Relaxed surfaces of Rb2MgGeTe4 (C2/c)

Miller indices refer to the conventional cell with roughly a = 12.2 Å, b = 12.0 Å, c = 17.2 Å, beta = 101.5°. A slab's termination, or an adsorbate's site, needn't be the most stable one. Unless it was free, the lattice is the bulk crystal's, which may come from another functional.

A (001) slab (4 Ge, 4 Mg, 8 Rb and 16 Te atoms), relaxed in r2SCAN+rVV10:
32
Lattice="8.5814 0 0 -0.187 8.5794 0 0 0 30.5496" pbc="T T F"
Te 3.942 7.211 7.885
Te 8.349 7.02 8.038
Rb 8.364 3.332 8.765
Rb 4.192 3.533 9.049
Ge 1.9 7.47 9.416
Mg 6.091 7.632 9.666
Te 1.926 1.138 10.678
Te 6.435 1.396 11.028
Te 1.809 5.457 11.15
Te 6.163 5.478 11.472
Mg 4.123 1.158 12.406
Ge 3.929 5.551 12.731
Rb 8.363 7.815 13.321
Rb 8.24 3.309 13.491
Te 3.472 3.389 14.096
Te 3.651 7.617 14.244
Te 0 5.604 16.305
Te 0.365 1.252 16.454
Rb 4.18 1.333 17.059
Rb 3.87 5.406 17.229
Ge 8.303 7.67 17.818
Mg 8.296 3.484 18.144
Te 6.069 7.743 19.078
Te 1.842 7.764 19.4
Te 5.984 3.245 19.522
Te 1.912 3.503 19.871
Mg 6.142 5.589 20.883
Ge 1.751 5.75 21.133
Rb 8.227 1.109 21.501
Rb 4.055 1.309 21.785
Te 3.883 6.201 22.511
Te 8.29 6.01 22.664

A (11-2) slab (8 Ge, 8 Mg, 16 Rb and 32 Te atoms), relaxed in r2SCAN+rVV10:
64
Lattice="8.5814 0 0 1.9979 22.3745 0 0 0 29.6827" pbc="T T F"
Te 3.411 12.741 8.097
Mg 2.932 10.087 8.449
Te 9.297 8.621 8.485
Rb 7.218 11.703 8.54
Te 5.241 8.668 8.986
Rb 2.953 5.918 9.527
Rb 7.357 5.951 9.863
Ge 3.129 12.962 10.657
Te 0.912 3.41 10.995
Rb 2.843 19.038 11.101
Te 5.11 3.666 11.201
Mg 0.84 9.287 11.172
Te 3.617 15.391 11.297
Te 5.028 22.286 11.312
Ge 5.078 9.202 11.514
Te 9.451 12.056 11.509
Te 9.285 21.887 11.453
Te 6.552 18.69 11.561
Rb 7.353 15.191 11.841
Te 5.176 11.789 11.909
Ge 3.032 2.393 12.102
Mg 7.261 2.145 12.261
Ge 7.071 21.029 12.434
Te 3.001 8.186 12.677
Te 7.216 8.413 12.782
Mg 2.907 15.596 14.081
Rb 0.759 5.606 14.347
Rb 2.95 21.863 14.536
Te 2.865 2.768 14.638
Rb 5.203 5.598 14.691
Te 3.218 18.281 14.67
Te 9.169 14.42 14.76
Te 7.433 2.649 14.923
Rb 2.818 11.471 14.992
Te 5.155 14.301 15.045
Te 6.8 21.162 15.012
Rb 7.068 17.58 15.147
Rb 7.262 11.463 15.336
Mg 5.113 1.473 15.601
Te 0.805 8.656 16.901
Te 5.019 8.883 17.006
Ge 2.948 18.414 17.249
Mg 9.341 14.924 17.422
Ge 4.988 14.676 17.58
Rb 0.668 1.878 17.841
Te 2.844 5.279 17.774
Te 3.466 20.753 18.122
Te 7.151 5.013 18.174
Ge 2.942 7.867 18.169
Te 9.315 17.557 18.23
Te 4.403 1.678 18.386
Te 4.991 17.157 18.371
Mg 7.18 7.781 18.511
Te 2.91 13.403 18.482
Rb 7.176 20.406 18.582
Te 7.109 13.659 18.687
Ge 4.892 4.107 19.026
Rb 9.245 11.117 19.82
Rb 5.068 11.151 20.156
Te 2.779 8.4 20.697
Rb 0.803 5.366 21.143
Mg 5.088 6.982 21.233
Te 7.305 8.448 21.198
Te 4.609 4.328 21.585

A (10-1) slab (8 Ge, 8 Mg, 16 Rb and 32 Te atoms), relaxed in r2SCAN+rVV10:
64
Lattice="12.0031 0 0 0 18.9878 0 0 0 26.4387" pbc="T T F"
Te 10.183 4.44 7.731
Te 7.822 13.934 7.731
Mg 8.749 6.476 8.862
Mg 9.255 15.97 8.862
Te 9.92 8.924 9.031
Te 8.084 18.418 9.031
Rb 7.305 2.808 9.302
Rb 10.699 12.302 9.302
Rb 3.478 8.535 9.525
Rb 2.524 18.029 9.525
Te 1.385 2.503 9.817
Te 4.617 11.997 9.817
Ge 11.424 4.095 9.954
Ge 6.581 13.589 9.954
Te 6.377 6.233 10.136
Te 11.628 15.726 10.136
Te 0.818 6.229 10.694
Te 5.184 15.723 10.694
Ge 11.2 8.247 11.149
Ge 6.805 17.74 11.149
Te 5.213 0.74 11.691
Te 0.788 10.234 11.691
Rb 3.924 4.15 11.944
Rb 2.078 13.644 11.944
Rb 11.476 0.24 12.038
Te 9.843 3.568 11.96
Rb 6.528 9.734 12.038
Te 8.162 13.062 11.96
Mg 8.035 5.714 12.298
Mg 9.97 15.208 12.298
Te 9.631 7.829 13.153
Te 8.374 17.323 13.153
Te 3.629 7.447 13.286
Te 2.372 16.94 13.286
Mg 3.968 0.067 14.141
Mg 2.034 9.561 14.141
Rb 0.527 5.542 14.401
Rb 5.475 15.036 14.401
Rb 8.079 1.632 14.495
Te 2.16 2.214 14.479
Rb 9.925 11.126 14.495
Te 3.841 11.707 14.479
Te 6.79 5.042 14.748
Te 11.215 14.536 14.748
Ge 5.198 7.029 15.289
Ge 0.803 16.523 15.289
Te 6.819 9.047 15.744
Te 11.185 18.541 15.744
Te 0.375 9.043 16.302
Te 5.626 18.537 16.302
Ge 0.579 1.687 16.485
Ge 5.422 11.18 16.485
Te 10.618 3.279 16.622
Te 7.386 12.773 16.622
Rb 9.479 6.74 16.914
Rb 8.525 16.234 16.914
Rb 4.698 2.973 17.137
Rb 1.304 12.467 17.137
Te 3.919 6.351 17.407
Te 2.083 15.845 17.407
Mg 2.748 8.8 17.577
Mg 3.254 18.294 17.577
Te 1.82 1.342 18.708
Te 4.181 10.836 18.708

A (11-1) slab (8 Ge, 8 Mg, 16 Rb and 32 Te atoms), relaxed in r2SCAN+rVV10:
64
Lattice="8.5814 0 0 2.1849 17.8779 0 0 0 31.3245" pbc="T T F"
Rb 3.082 12.84 7.843
Te 6.755 12.275 8.074
Te 9.462 15.313 9.142
Te 5.212 15.747 9.172
Rb 3.016 4.066 9.604
Te 9.352 6.903 9.673
Ge 7.239 14.148 9.711
Rb 7.391 3.956 9.972
Te 0.942 1.219 10.15
Te 5.342 6.81 10.222
Mg 2.993 8.231 10.223
Te 5.133 1.377 10.433
Rb 7.361 9.943 10.809
Ge 5.242 17.762 10.825
Mg 9.466 17.477 10.861
Te 3.529 10.78 10.982
Rb 3.116 14.29 12.007
Te 7.059 13.319 12.172
Mg 0.867 6.481 12.406
Ge 5.111 6.302 12.742
Te 5.094 17.167 13.317
Te 3.037 4.899 13.381
Ge 3.108 10.025 13.431
Te 9.654 16.984 13.523
Te 7.25 5.105 13.621
Mg 7.353 15.62 13.703
Te 9.455 8.84 13.859
Te 5.176 8.509 14.14
Rb 0.797 2.035 14.165
Rb 5.231 1.91 14.474
Te 3.566 12.046 14.949
Rb 7.347 11.478 15.205
Rb 2.859 15.411 16.119
Te 6.64 14.843 16.375
Rb 2.79 7.1 16.851
Te 2.844 0.501 17.185
Rb 7.223 6.976 17.159
Te 7.147 0.171 17.466
Mg 2.852 11.268 17.622
Te 0.771 3.906 17.703
Te 9.133 9.905 17.801
Te 4.984 4.112 17.944
Ge 7.097 16.863 17.893
Te 5.111 9.722 18.007
Ge 2.909 2.708 18.583
Mg 7.154 2.53 18.919
Te 3.146 13.57 19.152
Rb 7.089 12.599 19.317
Te 6.676 16.108 20.343
Ge 4.964 9.127 20.499
Mg 9.321 9.411 20.464
Rb 2.845 16.945 20.516
Te 2.887 7.634 20.892
Mg 5.028 0.78 21.101
Te 2.679 2.201 21.102
Te 7.078 7.792 21.175
Rb 0.629 5.054 21.353
Ge 2.966 12.741 21.613
Te 7.25 2.107 21.651
Rb 5.004 4.945 21.721
Te 4.993 11.141 22.153
Te 9.325 11.575 22.182
Te 3.451 14.613 23.251
Rb 7.123 14.048 23.482

A (100) slab (8 Ge, 8 Mg, 16 Rb and 32 Te atoms), relaxed in r2SCAN+rVV10 with the first 20 atoms held:
64
Lattice="12.0031 0 0 0 17.0722 0 0 0 28.1408" pbc="T T F"
Mg 8.259 1.468 12.279
Mg 3.744 10.004 12.279
Ge 11.28 4.381 12.767
Ge 0.723 12.918 12.767
Rb 0.588 0.276 13.673
Rb 11.415 8.812 13.673
Te 3.81 2.144 13.977
Te 4.862 7.976 13.967
Te 8.193 10.68 13.977
Te 7.141 16.512 13.967
Te 9.812 2.816 14.164
Te 1.139 5.519 14.174
Te 2.191 11.352 14.164
Te 10.864 14.055 14.174
Rb 6.589 4.684 14.468
Rb 5.414 13.22 14.468
Ge 5.279 0.578 15.374
Ge 6.724 9.114 15.374
Mg 2.258 3.492 15.862
Mg 9.746 12.028 15.862
Te 10.15 3.085 7.791
Te 1.853 11.621 7.791
Te 1.494 0.536 8.228
Te 10.509 9.072 8.228
Rb 0.345 5.965 8.492
Rb 11.658 14.501 8.492
Ge 11.518 1.586 9.375
Ge 0.485 10.123 9.375
Mg 8.825 4.12 9.931
Mg 3.178 12.656 9.931
Rb 4.226 0.488 10.736
Rb 7.777 9.024 10.736
Te 1.955 8.461 10.76
Te 10.048 16.997 10.76
Te 6.551 3.205 10.973
Te 5.452 11.741 10.973
Te 0.866 3.047 11.131
Te 11.137 11.583 11.131
Te 10.053 6.179 11.379
Te 1.95 14.715 11.379
Rb 3.735 5.346 11.572
Rb 8.268 13.882 11.572
Rb 2.266 8.15 16.569
Rb 9.737 16.686 16.569
Te 7.952 7.316 16.762
Te 4.051 15.852 16.762
Te 6.868 1.913 17.01
Te 5.135 10.449 17.01
Te 0.55 1.754 17.167
Te 11.453 10.29 17.167
Rb 10.228 4.471 17.405
Te 4.047 5.035 17.381
Rb 1.775 13.007 17.405
Te 7.956 13.571 17.381
Mg 2.824 0.839 18.21
Mg 9.179 9.375 18.21
Ge 5.517 3.373 18.765
Ge 6.486 11.909 18.765
Rb 5.656 7.53 19.649
Rb 6.347 16.066 19.649
Te 7.496 4.424 19.913
Te 4.507 12.96 19.913
Te 4.148 1.875 20.349
Te 7.855 10.411 20.349
